Relaxed point defects in Ba4Ta2O9 (P321)

Each is one defect in a periodic cell, named by the atoms that it adds and removes. Nearby atoms may have rearranged, and its site needn't be the most stable one. Unless it was free, the lattice is the bulk crystal's, which may come from another functional.

O in place of one Ta atom (Ba24O55Ta11, charge -7), loosely relaxed in r2SCAN:
90
Lattice="10.2973 0 0 5.1487 8.9178 0 0 0 16.9613" pbc="T T T"
Ba 3.651 0.005 0.066
O 6.095 1.56 0.083
O 3.451 2.866 0.084
Ba 8.472 3.155 0.067
O 5.905 4.497 0.082
Ba 13.629 5.772 0.055
Ta 10.294 5.942 0.685
O 2.331 0.27 2.023
O 8.916 1.883 2.022
O 4.206 6.749 2.039
O 9.262 4.845 2.13
O 11.757 5.602 2.135
O 9.856 7.389 2.146
Ba 11.591 2.568 2.2
Ba 6.721 6.54 2.192
Ba 12.607 8.743 2.194
Ta 10.296 5.947 3.646
O 5.961 1.486 4.082
O 3.463 3.009 4.082
O 6.029 4.41 4.08
Ba 3.336 0.02 4.237
Ba 8.614 2.874 4.239
Ba 3.499 6.014 4.254
O 8.67 0.077 4.51
O 0.891 1.367 4.511
O 10.889 4.373 4.528
O 8.646 6.211 4.543
O 11.359 7.231 4.549
O 5.897 7.465 4.512
Ta 5.152 2.968 4.893
Ta 5.151 8.916 5.571
Ba 6.911 0.118 6.328
Ba 1.802 2.875 6.324
Ba 6.739 5.92 6.328
O 4.461 1.617 6.471
O 6.672 3.05 6.472
O 4.323 4.249 6.471
O 9.564 1.551 6.715
O 14.473 7.507 6.722
O 6.855 8.776 6.724
Ta 5.15 2.971 7.931
O 11.023 4.407 8.309
O 8.601 6.084 8.312
O 11.266 7.345 8.31
Ba 3.433 0.015 8.483
Ba 8.569 2.965 8.48
Ba 3.447 5.938 8.481
O 6.158 1.597 8.804
O 3.453 2.785 8.8
O 5.835 4.532 8.806
Ta 10.298 5.946 9.14
O 1.711 0.08 10.482
O 9.359 1.428 10.47
O 4.383 7.389 10.485
O 9.467 4.662 10.644
O 11.82 5.871 10.639
O 9.599 7.303 10.64
Ba 11.832 2.999 10.652
Ba 6.974 6.1 10.657
Ba 12.086 8.749 10.654
Ta 10.297 0.007 11.497
Ta 10.293 5.949 12.153
O 6.132 1.599 12.356
O 3.472 2.82 12.357
O 5.857 4.516 12.362
Ba 3.263 0.019 12.74
O 11.075 1.385 12.73
Ba 8.659 2.817 12.741
Ba 3.523 6.072 12.72
O 8.727 0.006 12.753
O 5.932 7.585 12.785
O 11.168 4.505 12.985
O 8.607 5.925 12.987
O 11.113 7.429 12.978
Ta 5.155 2.976 13.203
O 4.511 1.602 14.69
O 6.673 3.107 14.69
O 4.286 4.219 14.692
Ba 6.875 0.133 14.813
Ba 1.831 2.886 14.81
Ba 6.732 5.885 14.814
Ta 5.14 8.889 14.849
O 9.43 1.7 14.929
O 14.356 7.272 14.882
O 7.077 8.865 14.92
Ta 5.147 2.973 16.225
O 10.915 4.369 16.718
O 8.617 6.201 16.722
O 11.35 7.279 16.732
O 5.124 8.821 16.658

O in place of one Ta atom (Ba24O55Ta11, charge -2, atomic moments summing to 0.9 μB), loosely relaxed in r2SCAN:
90
Lattice="10.2973 0 0 5.1487 8.9178 0 0 0 16.9613" pbc="T T T"
Ba 13.327 5.95 0.072
Ba 8.951 8.638 0.076
O 3.374 2.997 0.191
Ba 8.515 3.124 0.162
O 5.937 4.582 0.154
O 6.048 1.693 0.274
O 9.399 1.42 1.949
O 6.868 8.916 1.921
O 4.32 7.38 1.951
Ba 11.821 3.079 2.234
Ba 7.064 6.012 2.233
Ba 11.987 8.69 2.234
O 9.294 4.508 2.316
O 11.971 5.738 2.328
O 9.546 7.437 2.321
Ta 5.165 8.88 2.76
Ta 10.283 5.91 3.472
O 6.014 1.522 4.031
O 3.446 2.911 4.025
O 5.935 4.444 4.013
O 8.807 0.012 4.297
O 0.791 1.252 4.275
Ba 8.665 2.894 4.287
Ba 13.722 6.037 4.273
O 5.873 7.573 4.28
Ba 8.495 8.843 4.276
O 10.981 4.394 4.529
O 8.624 6.048 4.532
O 11.233 7.281 4.521
Ta 5.136 2.963 4.85
Ta 5.149 8.899 5.763
Ba 6.845 0.094 6.263
Ba 1.823 2.911 6.277
Ba 6.769 5.86 6.275
O 4.467 1.589 6.398
O 6.678 3.06 6.388
O 4.297 4.238 6.397
O 9.592 1.538 6.628
O 14.466 7.499 6.628
O 6.861 8.741 6.615
Ta 5.154 2.964 7.88
O 11.052 4.409 8.311
O 8.603 6.065 8.307
O 11.265 7.355 8.307
Ba 8.544 3.039 8.477
Ba 3.401 5.864 8.482
Ba 8.665 8.917 8.475
O 6.144 1.574 8.73
O 3.459 2.807 8.74
O 5.87 4.51 8.734
Ta 10.304 5.944 9.137
O 1.733 0.109 10.419
O 9.371 1.462 10.426
O 4.376 7.4 10.411
O 9.466 4.664 10.647
O 11.837 5.872 10.647
O 9.611 7.323 10.641
Ba 11.894 3.054 10.663
Ba 7.003 6.023 10.656
Ba 12.024 8.777 10.658
Ta 0.011 0.01 11.248
Ta 10.307 5.96 12.168
O 6.145 1.642 12.428
O 5.805 4.548 12.446
O 3.461 2.775 12.472
O 8.824 0.006 12.735
O 11.055 1.319 12.742
O 5.928 7.64 12.723
Ba 8.688 2.889 12.782
Ba 13.766 6.094 12.774
Ba 8.472 8.903 12.756
O 11.144 4.482 12.988
O 8.605 5.974 12.979
O 11.164 7.425 12.991
Ta 5.153 2.989 13.297
Ta 0.032 0.01 14.259
Ba 6.939 0.295 14.79
O 4.488 1.635 14.836
Ba 1.906 2.829 14.779
O 6.661 3.129 14.797
O 4.257 4.281 14.782
Ba 6.635 5.866 14.766
O 14.53 7.488 15.045
O 9.562 1.548 15.087
O 6.906 8.798 15.057
O 10.187 5.758 15.973
Ta 5.091 3.06 16.352
O 10.808 4.54 16.351
O 8.812 5.807 16.372
O 11.472 7.755 16.722

O in place of one Ta atom (Ba24O55Ta11, charge -4, atomic moments summing to 0.9 μB), loosely relaxed in r2SCAN:
90
Lattice="10.2973 0 0 5.1487 8.9178 0 0 0 16.9613" pbc="T T T"
Ba 8.868 3.408 0.034
Ba 13.056 5.866 0
Ba 8.993 8.638 0.05
O 6.413 1.838 0.216
O 3.606 2.53 0.244
O 5.652 4.676 0.184
O 9.468 1.494 1.962
O 14.576 7.443 1.973
O 6.868 8.889 1.961
Ba 11.899 3.063 2.121
Ba 12.021 8.749 2.118
Ba 6.989 6.024 2.234
O 9.251 4.605 2.373
O 11.97 5.743 2.394
O 9.623 7.508 2.371
Ta 0.006 0 2.767
Ta 10.292 5.949 3.483
O 5.957 1.498 4.031
O 3.473 3.026 4.047
O 6.03 4.418 4.054
Ba 8.694 2.919 4.247
O 8.811 0.092 4.321
O 0.837 1.241 4.318
Ba 13.708 6.069 4.258
O 5.824 7.568 4.319
Ba 8.5 8.858 4.257
O 10.903 4.403 4.586
O 8.63 6.184 4.579
O 11.302 7.264 4.589
Ta 5.155 2.97 4.863
Ta 5.159 8.915 5.779
Ba 1.822 2.941 6.248
Ba 6.855 0.104 6.253
Ba 6.79 5.874 6.272
O 4.456 1.609 6.407
O 6.692 3.04 6.412
O 4.33 4.261 6.42
O 14.437 7.536 6.65
O 9.628 1.568 6.652
O 6.861 8.722 6.652
Ta 5.16 2.967 7.888
O 11.078 4.414 8.305
O 8.616 6.048 8.3
O 11.268 7.358 8.31
Ba 8.553 3.038 8.47
Ba 3.4 5.866 8.469
Ba 8.68 8.913 8.471
O 6.135 1.564 8.738
O 3.463 2.817 8.744
O 5.889 4.503 8.749
Ta 10.314 5.939 9.136
O 1.74 0.09 10.37
O 9.37 1.431 10.365
O 4.393 7.365 10.363
O 9.496 4.635 10.623
O 11.845 5.872 10.643
O 9.605 7.302 10.628
Ba 11.908 3.03 10.673
Ba 7.002 6.004 10.662
Ba 12.024 8.776 10.674
Ta 5.163 8.905 11.195
Ta 10.307 5.936 12.165
O 6.286 1.717 12.382
O 3.522 2.635 12.381
O 5.696 4.577 12.404
O 11.032 1.295 12.674
O 5.951 7.623 12.666
O 13.97 8.864 12.664
Ba 8.704 2.884 12.798
Ba 13.741 6.057 12.773
Ba 8.485 8.862 12.801
O 8.587 5.878 12.928
O 11.195 4.491 12.983
O 11.104 7.435 12.979
Ta 5.164 2.963 13.275
Ta 5.171 8.9 14.2
O 6.708 3.212 14.744
O 4.614 1.563 14.76
O 4.232 4.188 14.753
Ba 6.541 5.864 14.757
Ba 6.986 0.297 14.852
Ba 1.951 2.725 14.869
O 9.548 1.511 15.001
O 14.52 7.454 14.974
O 6.886 8.774 15.011
O 9.137 6.094 15.793
Ta 5.209 3.025 16.365
O 11.289 3.932 16.727
O 11.47 7.799 16.716
O 8.21 6.086 16.842

O in place of one Ta atom (Ba24O55Ta11, charge -6, atomic moments summing to 0.8 μB), loosely relaxed in r2SCAN:
90
Lattice="10.2973 0 0 5.1487 8.9178 0 0 0 16.9613" pbc="T T T"
Ba 8.751 8.868 0.007
O 6.065 1.503 0.134
O 3.463 2.897 0.143
Ba 8.513 3.111 0.089
O 5.984 4.417 0.191
Ta 10.388 5.915 0.718
O 8.99 1.717 1.944
O 2.288 0.263 1.96
Ba 6.73 6.544 2.084
O 4.078 6.99 2.059
Ba 11.714 2.675 2.212
O 9.399 4.731 2.197
O 11.862 5.686 2.186
O 9.787 7.318 2.165
Ba 12.3 8.79 2.247
Ta 10.266 5.945 3.7
O 5.95 1.531 4.043
O 5.954 4.466 4.03
O 3.428 3.015 4.08
Ba 3.264 0.042 4.223
Ba 8.643 2.819 4.202
Ba 13.758 6.054 4.356
O 5.863 7.492 4.433
O 8.626 0.078 4.483
O 0.85 1.392 4.484
O 11.319 7.282 4.543
O 10.916 4.408 4.596
O 8.619 6.209 4.565
Ta 5.135 3.004 4.861
Ta 10.265 0.016 5.525
Ba 6.884 0.158 6.34
Ba 6.697 5.944 6.31
O 4.445 1.631 6.445
Ba 1.791 2.858 6.352
O 6.648 3.089 6.411
O 4.287 4.27 6.46
O 9.514 1.561 6.66
O 14.46 7.496 6.682
O 6.821 8.781 6.68
Ta 5.13 2.985 7.9
O 11.01 4.398 8.323
O 8.601 6.089 8.276
O 11.297 7.324 8.279
Ba 8.548 3.023 8.424
Ba 3.387 0.016 8.469
Ba 3.464 5.973 8.513
O 6.16 1.615 8.751
O 3.451 2.78 8.795
O 5.837 4.538 8.773
Ta 10.29 5.962 9.121
O 9.432 1.417 10.306
Ba 11.852 3.076 10.637
O 11.813 5.848 10.648
Ba 6.971 6.106 10.642
O 4.474 7.328 10.576
O 9.63 7.34 10.571
Ba 12.012 8.783 10.619
O 6.88 8.876 10.556
O 9.422 4.69 10.651
Ta 10.24 0.097 11.44
Ta 10.263 5.99 12.136
O 5.995 1.605 12.342
O 3.461 3.066 12.425
O 6.004 4.527 12.451
O 8.634 0.136 12.562
O 11.044 1.48 12.59
Ba 3.25 0.091 12.748
Ba 13.792 6.099 12.74
Ba 8.686 2.78 12.787
O 8.572 6.233 12.924
O 11.192 7.415 12.929
O 10.935 4.488 13.053
O 5.791 7.699 13.129
Ta 5.162 3.034 13.252
O 4.492 1.692 14.72
O 6.751 3.03 14.74
Ba 6.855 0.167 14.788
Ba 1.829 2.896 14.817
O 4.398 4.302 14.783
O 1.96 0.316 14.939
Ba 6.941 5.707 14.871
O 13.939 7.442 14.856
Ta 5.259 8.582 14.868
O 9.542 1.337 15.216
Ta 5.154 2.95 16.299
O 5.732 7.54 16.372
O 10.983 4.32 16.783
O 8.711 6.102 16.77
O 11.391 7.267 16.784
Ba 3.459 5.866 16.881

Ba in place of one O atom (Ba25O53Ta12, charge +2), loosely relaxed in r2SCAN:
90
Lattice="10.2973 0 0 5.1487 8.9178 0 0 0 16.9613" pbc="T T T"
Ba 3.486 0.017 0.015
Ba 8.478 3.029 0.017
O 6.087 1.613 0.19
O 3.458 2.843 0.243
O 5.81 4.513 0.246
Ta 10.276 5.931 0.631
O 1.685 0.038 2.038
O 9.221 1.303 2.074
O 9.446 4.624 2.146
O 11.834 5.793 2.085
O 4.22 7.265 2.098
Ba 11.533 2.871 2.167
Ba 4.155 4.414 2.17
Ba 7.149 6.108 2.233
O 9.627 7.285 2.175
Ba 11.966 8.779 2.175
Ta 5.083 8.783 2.871
Ta 10.364 5.945 3.664
O 3.548 2.76 3.992
O 5.888 4.434 4.007
O 6.182 1.574 4.105
Ba 3.293 0.003 4.316
O 11.023 1.319 4.286
Ba 8.618 2.932 4.31
O 5.889 7.571 4.34
O 11.221 4.462 4.452
O 8.681 5.919 4.519
O 11.242 7.388 4.514
Ba 13.666 6.223 4.691
Ta 5.198 2.923 4.983
Ta 10.314 0.105 5.789
O 4.474 1.644 6.429
Ba 1.854 2.946 6.375
O 6.688 3.141 6.422
O 4.298 4.295 6.403
Ba 6.78 5.931 6.358
Ba 6.871 0.22 6.454
O 9.457 1.62 6.54
O 6.924 8.851 6.556
O 14.419 7.654 6.653
Ta 5.142 3.068 7.962
O 11.018 4.475 8.273
O 8.604 6.171 8.292
O 11.288 7.413 8.305
Ba 3.516 0.061 8.53
Ba 8.548 3.135 8.52
Ba 13.683 5.951 8.567
O 6.122 1.656 8.754
O 3.438 2.918 8.75
O 5.875 4.608 8.756
Ta 10.301 6.013 9.133
O 1.728 0.184 10.412
O 9.38 1.541 10.389
O 4.375 7.474 10.39
O 9.445 4.751 10.632
O 11.839 5.908 10.628
O 9.632 7.398 10.639
Ba 11.851 3.122 10.658
Ba 7.022 6.129 10.667
Ba 12.012 8.839 10.668
Ta 10.297 0.088 11.21
Ta 10.301 6.021 12.161
O 3.454 2.966 12.436
O 6.065 1.638 12.47
O 5.914 4.574 12.461
Ba 13.806 6.148 12.639
Ba 3.3 0.072 12.701
O 8.8 0.117 12.689
O 11.058 1.388 12.732
Ba 8.646 2.953 12.701
O 5.901 7.709 12.711
O 11.04 4.498 12.982
O 8.617 6.141 13.001
O 11.269 7.413 12.984
Ta 5.131 3.068 13.246
Ta 10.311 0.111 14.182
Ba 6.856 0.242 14.724
O 4.438 1.662 14.802
Ba 1.822 2.952 14.751
O 6.664 3.146 14.828
O 4.266 4.32 14.813
Ba 6.736 5.952 14.78
O 14.461 7.584 14.943
O 9.51 1.616 15.047
O 6.849 8.881 15.066
Ta 5.136 2.979 16.224
Ba 13.495 6.096 16.592
O 10.987 4.409 16.719
O 11.18 7.375 16.728
O 8.547 6.076 16.815

Ba in place of one O atom (Ba25O53Ta12, charge +4), loosely relaxed in r2SCAN:
90
Lattice="10.2973 0 0 5.1487 8.9178 0 0 0 16.9613" pbc="T T T"
O 6.102 1.597 0.176
O 5.86 4.495 0.242
O 3.486 2.849 0.264
Ta 10.294 5.932 0.646
O 6.858 8.904 1.94
O 9.219 1.263 2.01
O 4.266 7.278 1.975
Ba 4.216 4.427 2.141
Ba 11.967 8.778 2.056
Ba 11.54 2.957 2.156
O 9.441 4.647 2.185
O 11.837 5.79 2.163
Ba 7.186 6.078 2.155
O 9.643 7.316 2.185
Ta 5.166 8.789 2.679
Ta 10.358 5.972 3.684
O 3.534 2.774 3.996
O 5.938 4.407 4.01
O 6.157 1.52 4.127
O 10.653 1.198 4.234
Ba 3.498 0.005 4.321
Ba 8.584 3.043 4.342
O 5.428 7.666 4.349
O 11.11 4.446 4.512
O 8.64 6.061 4.505
O 11.268 7.405 4.534
Ba 13.581 6.089 4.761
Ta 5.199 2.914 4.986
Ta 0.078 0.088 5.899
O 4.464 1.635 6.425
O 6.683 3.136 6.42
O 4.292 4.291 6.385
Ba 6.789 5.889 6.41
Ba 1.851 2.968 6.455
Ba 6.853 0.243 6.567
O 9.474 1.605 6.562
O 14.361 7.693 6.634
O 6.921 8.896 6.615
Ta 5.137 3.076 7.971
O 11.009 4.473 8.271
O 8.605 6.19 8.276
O 11.296 7.411 8.315
Ba 3.564 0.077 8.626
Ba 8.546 3.141 8.579
Ba 13.669 5.95 8.626
O 3.43 2.959 8.741
O 5.89 4.618 8.729
O 6.088 1.656 8.768
Ta 10.294 6.013 9.144
O 1.733 0.195 10.404
O 9.376 1.535 10.387
O 4.39 7.472 10.385
O 9.447 4.754 10.623
O 11.84 5.904 10.628
O 9.636 7.397 10.633
Ba 11.851 3.121 10.686
Ba 7.024 6.136 10.687
Ba 12.03 8.83 10.698
Ta 10.306 0.09 11.211
Ta 10.309 6.017 12.17
O 3.457 2.969 12.445
O 6.064 1.627 12.468
O 5.924 4.567 12.454
Ba 13.821 6.143 12.635
Ba 3.312 0.071 12.697
O 8.809 0.111 12.689
O 11.065 1.384 12.725
Ba 8.653 2.951 12.703
O 5.91 7.707 12.704
O 11.034 4.491 12.991
O 8.623 6.149 12.996
O 11.279 7.407 12.986
Ta 5.142 3.064 13.235
Ta 10.324 0.103 14.175
Ba 6.887 0.241 14.698
Ba 1.826 2.942 14.74
O 4.445 1.651 14.81
O 6.678 3.134 14.822
O 4.289 4.306 14.817
Ba 6.744 5.953 14.754
O 14.48 7.575 14.939
O 9.532 1.613 15.043
O 6.866 8.875 15.055
Ta 5.151 2.974 16.207
Ba 13.505 6.055 16.534
O 11.03 4.401 16.788
O 8.582 6.051 16.819
O 11.201 7.369 16.756
Ba 3.544 0.012 16.861
Ba 8.485 3.041 16.909

Ba in place of one O atom (Ba25O53Ta12, charge -2), loosely relaxed in r2SCAN:
90
Lattice="10.2973 0 0 5.1487 8.9178 0 0 0 16.9613" pbc="T T T"
O 6.121 1.567 0.187
O 3.453 2.802 0.2
O 5.873 4.49 0.198
Ta 10.312 5.943 0.673
O 1.688 0.148 1.866
O 9.312 1.425 1.889
O 4.393 7.389 1.879
Ba 11.887 3.026 2.121
O 9.283 4.576 2.078
O 12.041 5.765 2.083
Ba 6.963 6.037 2.121
O 9.509 7.48 2.072
Ba 12.014 8.807 2.127
Ta 10.286 0.009 2.714
Ta 10.28 5.962 3.298
O 6.121 1.643 3.957
O 3.463 2.871 3.978
O 5.842 4.559 4.001
Ba 3.315 0.016 4.153
O 11.014 1.312 4.215
Ba 8.653 2.893 4.168
Ba 13.746 6.052 4.16
O 5.917 7.644 4.22
O 13.929 8.88 4.216
O 11.022 4.424 4.376
O 11.103 7.45 4.367
Ta 5.146 3.008 4.812
Ta 10.279 0.005 5.708
Ba 6.899 0.254 6.272
O 4.48 1.594 6.32
Ba 1.876 2.812 6.279
O 6.662 3.114 6.343
O 4.256 4.246 6.354
Ba 6.577 5.896 6.364
Ba 10.333 5.944 6.37
O 9.493 1.541 6.534
O 14.492 7.489 6.556
O 6.84 8.85 6.56
Ta 5.126 2.968 7.848
O 8.559 6.114 8.341
O 10.988 4.337 8.376
O 11.296 7.372 8.375
Ba 8.527 3.046 8.526
Ba 13.663 5.88 8.52
Ba 8.65 8.906 8.521
O 6.118 1.579 8.676
O 3.432 2.789 8.683
O 5.83 4.506 8.709
Ta 10.286 5.94 9.4
O 1.701 0.123 10.402
O 9.327 1.421 10.405
O 4.385 7.377 10.399
Ba 11.87 3.027 10.668
O 9.303 4.554 10.681
O 11.975 5.799 10.674
Ba 6.978 6.025 10.671
O 9.558 7.474 10.675
Ba 12.013 8.769 10.663
Ta 15.436 8.914 11.235
Ta 10.283 5.942 12.089
O 6.083 1.577 12.448
O 3.454 2.852 12.462
O 5.868 4.495 12.461
O 11.034 1.296 12.728
Ba 8.648 2.878 12.739
Ba 13.755 6.052 12.74
O 5.887 7.619 12.72
Ba 8.458 8.896 12.735
O 13.937 8.915 12.724
O 11.028 4.413 12.976
O 8.588 6.071 12.98
O 11.239 7.354 12.972
Ta 5.14 2.97 13.29
Ta 15.436 8.915 14.219
Ba 6.855 0.123 14.792
O 4.478 1.581 14.806
Ba 1.82 2.91 14.793
O 6.674 3.08 14.804
O 4.276 4.234 14.82
Ba 6.752 5.873 14.792
O 9.52 1.529 15.049
O 14.49 7.479 15.037
O 6.852 8.806 15.042
Ta 5.141 2.961 16.313
O 11.01 4.351 16.745
O 8.589 6.1 16.723
O 11.328 7.358 16.764
Ba 8.539 3.098 16.924
Ba 13.666 5.865 16.932
Ba 8.675 8.876 16.919

Ba in place of one O atom (Ba25O53Ta12, charge -4), loosely relaxed in r2SCAN:
90
Lattice="10.2973 0 0 5.1487 8.9178 0 0 0 16.9613" pbc="T T T"
O 6.119 1.567 0.184
O 3.454 2.805 0.195
O 5.872 4.488 0.2
Ta 10.306 5.935 0.675
O 1.662 0.127 1.838
O 9.3 1.423 1.868
O 4.358 7.397 1.887
O 9.264 4.566 2.05
O 12.038 5.728 2.041
Ba 11.889 3.013 2.141
Ba 6.964 6.07 2.132
O 9.483 7.474 2.066
Ba 12.013 8.789 2.142
Ta 10.275 0.018 2.723
Ta 10.269 5.946 3.293
O 6.061 1.622 3.951
O 3.47 2.944 3.98
O 5.909 4.555 3.989
Ba 3.347 0.058 4.171
O 10.999 1.326 4.192
Ba 8.617 2.899 4.192
Ba 13.726 6.053 4.204
O 5.919 7.66 4.222
O 13.913 8.9 4.214
O 11.041 4.388 4.326
O 11.229 7.37 4.292
Ta 5.159 3.042 4.82
Ta 10.254 0.022 5.72
Ba 6.807 0.176 6.263
O 4.459 1.649 6.319
Ba 1.891 2.811 6.282
O 6.652 3.117 6.334
O 4.268 4.284 6.345
Ba 6.743 6.012 6.324
Ba 10.377 5.86 6.364
O 9.427 1.548 6.535
O 1.657 0.087 6.569
O 14.517 7.485 6.578
Ta 5.135 3 7.832
O 10.984 4.304 8.435
O 8.577 6.114 8.411
O 11.282 7.358 8.415
Ba 8.73 8.873 8.442
Ba 8.498 3.082 8.486
Ba 13.648 5.885 8.48
O 6.108 1.592 8.678
O 3.442 2.842 8.681
O 5.857 4.53 8.699
Ta 10.29 5.924 9.457
O 1.687 0.052 10.388
O 9.345 1.422 10.397
O 4.351 7.376 10.408
Ba 11.882 3.002 10.644
O 9.279 4.527 10.722
O 12.005 5.78 10.715
Ba 6.983 6.031 10.654
O 9.573 7.477 10.727
Ba 12.001 8.773 10.651
Ta 15.431 8.905 11.224
Ta 10.289 5.928 12.102
O 6.084 1.575 12.453
O 3.453 2.839 12.466
O 5.858 4.491 12.455
O 8.783 0.002 12.731
O 0.745 1.28 12.723
Ba 8.651 2.877 12.723
Ba 13.745 6.052 12.732
O 5.871 7.606 12.731
Ba 8.463 8.882 12.709
O 11.029 4.379 12.99
O 8.581 6.071 13.006
O 11.257 7.345 13.006
Ta 5.138 2.968 13.29
Ta 15.434 8.91 14.215
Ba 6.855 0.116 14.794
O 4.48 1.578 14.806
Ba 1.817 2.901 14.793
O 6.674 3.085 14.803
O 4.273 4.232 14.817
Ba 6.754 5.875 14.792
O 9.526 1.531 15.045
O 14.48 7.486 15.048
O 6.849 8.801 15.046
Ta 5.142 2.961 16.311
O 10.996 4.342 16.72
O 8.578 6.109 16.71
O 11.323 7.36 16.76
Ba 8.539 3.096 16.933
Ba 8.676 8.875 16.939
Ba 13.664 5.859 16.953

Ba in place of one O atom (Ba25O53Ta12, charge +3, atomic moments summing to 0.4 μB), loosely relaxed in r2SCAN:
90
Lattice="10.2973 0 0 5.1487 8.9178 0 0 0 16.9613" pbc="T T T"
O 6.101 1.602 0.182
O 5.854 4.498 0.24
O 3.481 2.846 0.257
Ta 10.289 5.938 0.65
O 1.667 0.003 1.965
O 4.258 7.265 2.045
O 9.234 1.303 2.05
Ba 4.202 4.419 2.148
O 11.834 5.795 2.149
Ba 11.966 8.776 2.138
Ba 11.541 2.931 2.169
O 9.435 4.641 2.172
Ba 7.164 6.098 2.19
O 9.63 7.309 2.179
Ta 5.123 8.792 2.785
Ta 10.343 5.96 3.687
O 3.514 2.801 4.001
O 5.935 4.394 3.996
O 6.11 1.524 4.107
Ba 3.363 0.009 4.321
O 10.906 1.246 4.258
Ba 8.589 2.956 4.314
O 5.711 7.609 4.359
O 11.109 4.44 4.501
O 8.634 6.035 4.504
O 11.244 7.387 4.541
Ba 13.624 6.188 4.696
Ta 5.18 2.918 4.982
Ta 10.346 0.087 5.845
O 4.449 1.637 6.426
Ba 1.844 2.966 6.415
O 6.679 3.119 6.411
O 4.297 4.3 6.381
Ba 6.78 5.897 6.38
Ba 6.858 0.225 6.49
O 9.478 1.615 6.543
O 14.405 7.655 6.647
O 6.897 8.886 6.619
Ta 5.138 3.066 7.959
O 11.011 4.472 8.274
O 8.605 6.183 8.28
O 11.295 7.41 8.307
Ba 8.547 3.136 8.542
Ba 3.545 0.072 8.586
Ba 13.676 5.944 8.594
O 3.435 2.946 8.743
O 5.888 4.605 8.732
O 6.098 1.648 8.755
Ta 10.297 6.014 9.134
O 1.732 0.189 10.409
O 9.379 1.537 10.385
O 4.383 7.472 10.387
O 9.445 4.753 10.625
O 11.838 5.906 10.628
O 9.636 7.399 10.634
Ba 11.852 3.122 10.671
Ba 7.024 6.129 10.672
Ba 12.024 8.833 10.68
Ta 10.302 0.088 11.209
Ta 10.306 6.019 12.164
O 3.454 2.98 12.446
O 6.054 1.627 12.466
O 5.927 4.567 12.457
Ba 13.817 6.144 12.636
Ba 3.311 0.074 12.698
O 8.807 0.117 12.689
O 11.064 1.386 12.728
Ba 8.65 2.954 12.698
O 5.906 7.708 12.707
O 11.031 4.492 12.987
O 8.62 6.152 12.994
O 11.279 7.407 12.985
Ta 5.138 3.066 13.241
Ta 10.322 0.109 14.178
Ba 6.875 0.242 14.71
O 4.442 1.657 14.808
Ba 1.826 2.953 14.75
O 6.675 3.134 14.82
O 4.285 4.315 14.818
Ba 6.745 5.953 14.765
O 14.474 7.581 14.941
O 9.527 1.617 15.046
O 6.862 8.879 15.058
Ta 5.151 2.974 16.215
Ba 13.507 6.077 16.568
O 11.019 4.409 16.772
O 8.576 6.068 16.815
O 11.203 7.372 16.754
Ba 3.52 0.018 16.915
Ba 8.486 3.04 16.944

Ba in place of one O atom (Ba25O53Ta12, charge +1, atomic moments summing to 0.7 μB), loosely relaxed in r2SCAN:
90
Lattice="10.2973 0 0 5.1487 8.9178 0 0 0 16.9613" pbc="T T T"
Ba 3.5 0.061 0.013
Ba 8.453 3.067 0.017
O 6.081 1.597 0.177
O 3.402 2.832 0.228
O 5.956 4.537 0.206
Ta 10.283 5.959 0.636
O 1.694 0.067 2.037
O 9.203 1.317 2.07
Ba 4.294 4.345 2.112
O 9.438 4.663 2.147
O 11.846 5.813 2.107
O 4.261 7.278 2.065
Ba 11.592 2.918 2.166
Ba 7.136 6.14 2.205
O 9.647 7.321 2.175
Ba 11.972 8.794 2.173
Ta 15.384 8.814 2.858
Ta 10.349 5.964 3.67
O 3.527 2.788 4.009
O 5.995 4.396 4.023
O 6.137 1.537 4.125
Ba 3.293 0.013 4.306
O 11.02 1.322 4.288
Ba 8.599 2.941 4.287
O 5.879 7.576 4.33
O 11.155 4.462 4.476
O 8.67 6.002 4.525
O 11.258 7.39 4.52
Ba 13.655 6.207 4.612
Ta 5.191 2.926 4.986
Ta 10.295 0.09 5.773
Ba 6.766 5.922 6.341
Ba 6.863 0.21 6.444
O 4.462 1.635 6.449
Ba 1.849 2.943 6.358
O 4.296 4.297 6.389
O 9.432 1.602 6.533
O 6.682 3.12 6.454
O 14.402 7.63 6.622
O 6.904 8.843 6.555
Ta 5.14 3.05 7.964
O 11.012 4.464 8.278
O 8.597 6.153 8.292
O 11.276 7.403 8.306
Ba 3.503 0.049 8.525
Ba 8.545 3.125 8.515
Ba 13.676 5.939 8.548
O 3.426 2.911 8.744
O 6.111 1.648 8.781
O 5.858 4.603 8.759
Ta 10.292 6.003 9.137
O 1.721 0.176 10.41
O 9.372 1.528 10.389
O 4.37 7.462 10.388
O 9.438 4.741 10.636
O 11.833 5.897 10.631
O 9.625 7.389 10.637
Ba 11.854 3.116 10.672
Ba 7.013 6.113 10.679
Ba 12.011 8.82 10.674
Ta 10.291 0.076 11.215
Ta 10.297 6.014 12.165
O 6.051 1.63 12.441
O 3.45 2.981 12.456
O 5.907 4.565 12.469
Ba 3.296 0.071 12.717
O 8.794 0.107 12.693
O 11.053 1.379 12.73
Ba 8.64 2.944 12.72
Ba 13.809 6.129 12.663
O 5.893 7.702 12.709
O 11.03 4.492 12.991
O 8.613 6.139 13
O 11.263 7.408 12.986
Ta 5.139 3.048 13.269
Ta 10.306 0.104 14.19
Ba 6.849 0.251 14.734
O 4.432 1.643 14.78
Ba 1.833 2.95 14.782
O 6.687 3.132 14.793
O 4.271 4.328 14.835
Ba 6.734 5.941 14.801
O 14.468 7.572 14.956
O 9.506 1.607 15.052
O 6.847 8.88 15.063
Ta 5.137 2.994 16.238
O 10.976 4.431 16.723
Ba 13.516 6.101 16.658
O 11.224 7.39 16.741
O 8.575 6.144 16.795
